Relaxed structures: amorphous Hf45Ti28La27 oxide

A learned potential made each cell by melting and quenching, and DFT then relaxed it at 0 K.

A cell of the glass, with its volume free (Hf16La10O67Ti10), relaxed in r2SCAN+rVV10:
103
Lattice="11.0036 0 0 0 11.0036 0 0 0 11.0036" pbc="T T T"
Hf 6.723 10.775 0.064
O 10.467 8.31 0.234
O 7.856 1.443 0.378
O 8.169 3.87 0.35
O 4.524 2.872 0.493
La 10.546 3.496 0.662
O 1.961 2.45 0.841
Hf 7.404 5.591 0.943
O 5.419 5.259 0.985
O 1.132 9.877 1.038
O 2.508 7.17 1.09
O 8.166 9.765 1.23
Hf 0.565 6.667 1.273
Ti 1.432 0.756 1.475
O 5.427 9.194 1.537
O 10.465 0.662 1.629
O 3.299 0.265 1.667
O 9.474 6.106 1.719
O 6.082 0.621 1.886
Hf 10.204 9.599 1.927
La 3.227 4.143 2.057
O 0.929 4.923 2.154
O 6.932 7.069 2.486
Ti 7.062 8.895 2.529
La 7.401 2.448 2.576
O 9.844 2.98 2.794
O 0.483 7.978 2.828
Ti 4.73 10.834 2.797
O 7.661 4.842 2.955
O 1.402 1.512 3.16
La 2.924 7.713 3.33
O 8.976 8.44 3.269
O 5.204 3.742 3.401
Ti 8.843 6.526 3.417
Ti 10.395 1.378 3.548
O 10.929 10.315 3.776
O 6.371 9.748 3.927
O 2.939 5.493 4.034
Hf 6.05 5.568 4.04
O 3.756 9.714 4.085
O 4.644 1.111 4.154
O 8.77 1.048 4.279
O 4.992 7.274 4.515
O 10.269 6.377 4.603
La 0.712 4.38 4.702
Hf 10.92 8.536 4.844
Ti 5.081 2.694 5.019
O 7.657 6.359 4.973
O 10.955 2.195 5.137
O 6.956 2.617 5.062
La 2.142 0.488 5.154
O 3.051 2.832 5.388
O 1.729 7.74 5.541
Hf 5.261 9.103 5.594
O 5.529 4.667 5.783
Hf 8.881 2.444 5.925
O 9.485 4.328 5.955
O 9.393 8.253 6.023
O 0.559 9.87 6.345
La 3.681 6.107 6.374
Hf 8.965 6.249 6.564
O 6.543 10.213 6.648
O 3.601 9.762 6.726
O 5.014 2.324 6.934
O 1.808 4.679 6.869
O 5.433 7.717 7.098
O 9.811 1.208 7.229
O 1.842 1.222 7.364
Hf 2.899 2.968 7.428
La 8.858 10.101 7.428
Ti 6.296 3.919 7.536
Hf 1.852 8.78 7.465
O 7.724 2.789 7.623
O 7.28 5.564 7.646
O 10.437 5.988 8.036
O 4.305 4.503 8.073
La 5.088 0.262 8.154
O 2.392 6.954 8.216
O 8.474 7.838 8.187
Hf 0.223 1.48 8.674
Hf 6.558 7.357 8.721
O 1.162 3.292 8.836
Hf 1.304 5.319 8.831
O 0.194 8.485 8.771
O 7.206 0.651 9.21
O 3.669 2.121 9.171
O 2.423 9.532 9.332
O 6.321 3.596 9.435
O 10.316 10.739 9.402
O 9.709 2.545 9.633
Hf 9.796 7.204 9.589
O 6.239 9.118 9.696
Ti 7.883 2.417 9.804
O 5.07 6.54 9.758
Hf 4.598 4.564 10.141
Ti 0.726 9.824 10.155
O 1.422 0.686 10.313
O 2.672 4.934 10.374
O 7.928 6.713 10.377
O 4.729 0.106 10.51
O 0.029 5.751 10.482
La 4.012 8.431 10.713
Ti 3.514 1.537 10.841

A cell of the glass, with its volume free (Hf16La10O67Ti10), relaxed in r2SCAN+rVV10:
103
Lattice="11.1131 0 0 0 11.1131 0 0 0 11.1131" pbc="T T T"
Hf 2.309 6.26 0.12
O 9.718 4.473 0.229
O 7.154 5.558 0.224
O 5.686 7.709 0.231
La 0.332 2.391 0.274
La 6.751 0.567 0.377
O 9.407 0.952 0.667
O 0.432 6.543 0.709
Ti 9.552 10.313 0.779
O 7.264 2.81 0.922
O 1.528 0.235 1.028
O 4.679 4.419 1.092
O 8.899 7.197 1.423
O 3.975 9.994 1.368
Ti 3.076 0.958 1.479
O 7.92 9.476 1.529
La 1.404 9.058 1.65
O 2.255 2.524 1.836
Hf 10.13 5.603 1.884
O 2.89 7.016 1.925
Hf 6.58 4.376 1.967
O 0.122 4.004 2.391
O 10.33 9.889 2.475
O 8.446 4.743 2.755
O 6.156 11.049 2.946
O 5.615 2.852 3.121
Hf 8.96 8.399 3.078
O 3.603 0.742 3.248
O 3.235 4.624 3.238
Hf 4.533 9.827 3.362
Hf 1.588 3.404 3.544
O 10.193 6.897 3.643
Ti 3.216 6.495 3.678
O 6.08 5.187 3.835
O 2.467 9.604 3.761
O 4.659 7.841 3.92
O 1.142 1.446 4.144
O 8.245 1.913 4.096
O 7.335 8.131 4.225
Hf 6.41 1.291 4.376
Ti 4.641 3.937 4.385
La 10.111 0.567 4.546
O 1.717 6.643 4.515
O 9.479 9.396 4.879
Hf 2.505 0.167 4.967
La 8.928 4.279 4.983
O 0.078 3.656 5.055
Hf 5.963 6.785 5.205
O 4.237 5.682 5.336
O 4.477 10.666 5.287
O 2.707 3.421 5.387
O 5.343 2.669 5.547
La 0.274 7.922 5.81
Ti 7.817 9.226 5.816
O 0.849 10.355 5.83
O 7.312 10.952 5.816
O 7.651 6 6.105
Ti 1.166 2.906 6.398
O 6.257 8.334 6.461
O 8.222 2.8 6.739
O 10.842 1.604 6.761
O 2.303 1.242 6.864
O 2.517 7.787 7.021
O 10.038 6.313 7.244
O 8.761 8.611 7.328
La 3.105 5.441 7.511
O 1.071 4.138 7.639
O 5.43 5.508 7.732
La 5.089 9.919 7.656
Hf 0.808 0.006 7.792
La 6.03 3.083 7.758
Ti 8.264 6.618 7.763
O 5.012 1.019 8.093
Hf 9.204 1.807 8.119
O 0.504 9.048 8.198
O 9.89 11.033 8.346
O 2.731 10.354 8.48
O 3.6 3.28 8.708
Ti 2.309 8.39 8.703
O 8.004 5.045 8.789
Hf 3.253 1.357 8.95
O 4.239 8.171 9.036
O 7.027 7.496 9.071
Hf 9.79 9.127 9.095
O 1.651 6.639 9.218
La 10.799 5.375 9.31
O 1.214 1.308 9.351
O 7.608 1.894 9.408
O 9.957 3.067 9.385
Hf 5.828 5.97 9.654
O 9.353 7.284 9.763
O 5.844 3.887 9.951
O 3.904 5.659 10.042
O 5.37 10.306 10.161
O 8.295 9.796 10.32
Hf 8.058 3.731 10.408
Ti 3.963 3.77 10.734
O 2.547 8.397 10.792
Ti 4.441 8.931 10.836
O 3.911 1.715 10.942
O 2.018 4.239 10.912
O 10.839 9.561 10.863
Hf 7.731 7.873 11.077

A cell of the glass, with its volume free (Hf16La10O67Ti10), relaxed in r2SCAN+rVV10:
103
Lattice="11.1233 0 0 0 11.1233 0 0 0 11.1233" pbc="T T T"
O 6.183 5.194 0.099
O 4.615 1.81 0.34
O 0.429 5.47 0.311
Hf 5.291 9.333 0.399
O 10.063 7.746 0.527
O 0.415 11.113 0.596
La 2.518 0.602 0.952
Hf 10.802 3.757 1.134
O 8.91 4.482 1.057
O 3.328 5.411 1.082
O 4.522 7.579 1.081
O 7.079 8.312 1.203
O 1.838 3.066 1.323
O 1.452 7.669 1.348
O 9.045 10.368 1.328
O 9.934 1.865 1.562
O 7.034 2.79 1.591
O 5.331 10.65 2.046
Hf 5.438 1.797 2.199
Ti 2.889 4.117 2.311
La 6.824 6.166 2.261
Hf 3.114 7.226 2.509
Hf 10.567 11.076 2.519
O 4.532 3.493 2.714
La 10.614 7.141 2.811
O 2.923 9.341 2.907
O 11.04 3.701 3.19
O 1.959 5.575 3.215
La 7.525 9.974 3.197
O 0.975 1.001 3.373
O 3.867 1.059 3.443
O 4.794 6.344 3.354
O 11.098 9.327 3.392
La 8.675 2.893 3.477
O 8.289 7.806 3.649
Ti 4.198 10.24 3.717
O 6.69 1.303 3.818
O 8.588 5.251 3.773
O 9.226 0.45 3.853
O 5.382 8.929 4.242
Ti 0.653 2.503 4.419
O 2.448 3.384 4.549
O 2.837 7.299 4.73
Ti 2.486 5.358 5.105
Hf 4.881 7.199 5.241
O 10.479 7.21 5.212
Hf 8.44 6.571 5.267
Hf 3.429 1.615 5.426
O 10.314 2.55 5.418
O 6.504 6.018 5.438
La 1.162 9.8 5.384
O 3.452 10.664 5.407
O 7.31 10.466 5.515
Ti 6.981 1.27 5.675
O 1.496 1.263 5.92
O 7.652 2.985 5.893
O 4.045 5.317 5.98
O 5.346 1.798 6.086
O 1.304 5.315 6.426
O 7.873 8.047 6.715
Ti 8.202 9.861 6.94
La 5.82 4.212 7.03
O 9.279 5.605 6.984
Hf 0.122 6.748 6.982
O 1.453 8.161 7.041
O 10.138 9.694 7.045
O 4.931 7.942 7.169
O 7.995 0.8 7.431
O 3.387 2.392 7.465
La 9.469 2.844 7.61
O 0.567 3.279 7.884
O 1.593 10.618 7.938
Hf 1.551 1.56 7.99
O 6.803 6.004 8.223
Ti 6.435 7.824 8.249
O 6.932 9.735 8.261
Ti 10.991 10.105 8.632
La 3.067 8.899 8.748
O 10.813 0.911 8.759
Ti 8.805 6.067 8.759
O 4.973 0.506 8.898
O 10.73 6.436 8.957
O 6.3 2.832 9.139
Hf 6.903 0.528 9.183
O 8.69 4.423 9.419
Hf 4.308 2.293 9.493
O 3.988 4.422 9.492
O 8.167 7.658 9.5
La 1.536 4.463 9.593
O 0.699 8.868 9.733
O 9.426 10.316 9.744
O 5.26 7.895 9.789
O 2.338 1.875 9.851
O 2.485 6.8 9.92
O 8.205 1.721 10.312
O 10.886 2.865 10.482
Hf 4.411 6.09 10.635
O 6.846 10.323 10.717
Hf 10.058 1.026 10.776
O 3.551 9.988 10.841
Hf 7.483 3.634 10.929
Ti 0.654 7.335 10.878
Hf 8.541 8.973 11.059

A cell of the glass, with its volume free (Hf16La10O67Ti10), relaxed in r2SCAN+rVV10:
103
Lattice="11.0241 0 0 0 11.0241 0 0 0 11.0241" pbc="T T T"
Ti 9.807 6.586 0.009
Hf 3.649 5.332 0.148
O 3.234 1.067 0.189
Ti 4.015 10.435 0.181
O 7.51 2.778 0.49
O 4.377 8.536 0.507
O 10.998 7.775 0.747
O 5.734 10.824 0.72
La 5.215 2.347 0.795
O 9.913 4.564 0.796
Hf 7.661 4.716 0.849
Hf 6.602 8.917 0.833
Hf 1.339 0.68 1.03
Hf 1.998 8.242 0.973
O 8.422 9.683 1.02
O 3.116 3.756 1.127
O 5.639 5.062 1.145
O 8.444 6.717 1.238
O 0.626 2.76 1.544
O 10.702 10.722 1.538
O 2.678 10.074 1.672
La 8.502 0.998 1.795
O 3.031 6.548 1.76
O 6.389 8.399 2.737
O 4.07 2.211 2.817
Hf 2.312 3.21 2.831
Hf 10.221 3.988 2.766
O 8.192 4.34 2.791
O 0.975 4.987 2.861
La 9.823 8.838 2.882
O 1.288 8.168 3.041
O 1.639 1.122 3.139
O 6.801 1.864 3.053
O 4.901 10.801 3.518
O 9.89 2.136 3.586
La 5.71 5.878 3.585
O 8.153 10.436 3.578
Hf 2.179 6.439 3.681
O 3.518 4.785 3.797
Ti 5.299 1.727 4.059
La 2.796 10.053 4.094
Hf 6.461 9.888 4.28
O 3.693 7.683 4.48
O 10.08 4.565 4.72
O 10.605 10.417 4.733
O 1.635 3.143 4.831
O 5.68 3.559 4.78
Hf 0.474 1.263 4.861
La 8.03 3.082 5.132
O 7.5 5.673 5.108
O 9.393 7.986 5.19
O 3.848 1.85 5.391
O 6.422 8.149 5.406
O 6.267 0.687 5.518
O 1.613 5.788 5.541
Hf 3.686 3.935 5.717
Ti 0.424 4.345 5.848
O 1.744 0.133 5.892
Ti 7.955 7.142 5.934
O 4.664 5.752 6.238
Hf 4.54 7.821 6.342
O 4.266 9.948 6.324
O 10.762 2.454 6.423
Hf 10.125 9.498 6.463
Hf 4.716 0.86 6.908
O 8.608 0.999 6.917
O 10.643 5.241 7.233
O 2.357 4.04 7.315
O 4.742 3.142 7.374
O 8.124 3.851 7.422
O 0.456 8.437 7.351
O 8.293 9.323 7.411
O 8.172 6.553 7.661
O 3.187 7.954 7.819
O 10.788 10.939 7.933
Ti 9.952 1.578 7.99
O 5.845 7.761 7.96
La 2.076 10.179 8.099
La 6.08 4.883 8.213
La 1.54 6.266 8.22
Ti 7.616 0.043 8.323
O 3.128 1.335 8.254
O 6.091 0.902 8.369
Ti 9.267 4.823 8.437
Ti 3.291 3.081 8.695
Ti 7.547 8.055 8.902
O 10.108 3.202 9.022
O 4.363 5.902 9.33
O 8.83 0.833 9.446
O 4.121 9.964 9.421
Hf 4.442 7.914 9.538
O 7.288 9.728 9.649
O 10.801 5.559 9.767
O 9.211 7.807 9.76
O 4.635 3.53 9.908
O 2.086 4.21 9.886
O 8.085 5.183 9.893
La 10.123 9.937 10.301
O 0.486 1.506 10.371
O 2.526 7.116 10.356
O 6.432 7.505 10.364
Hf 0.316 3.541 10.602
O 1.468 9.818 10.555
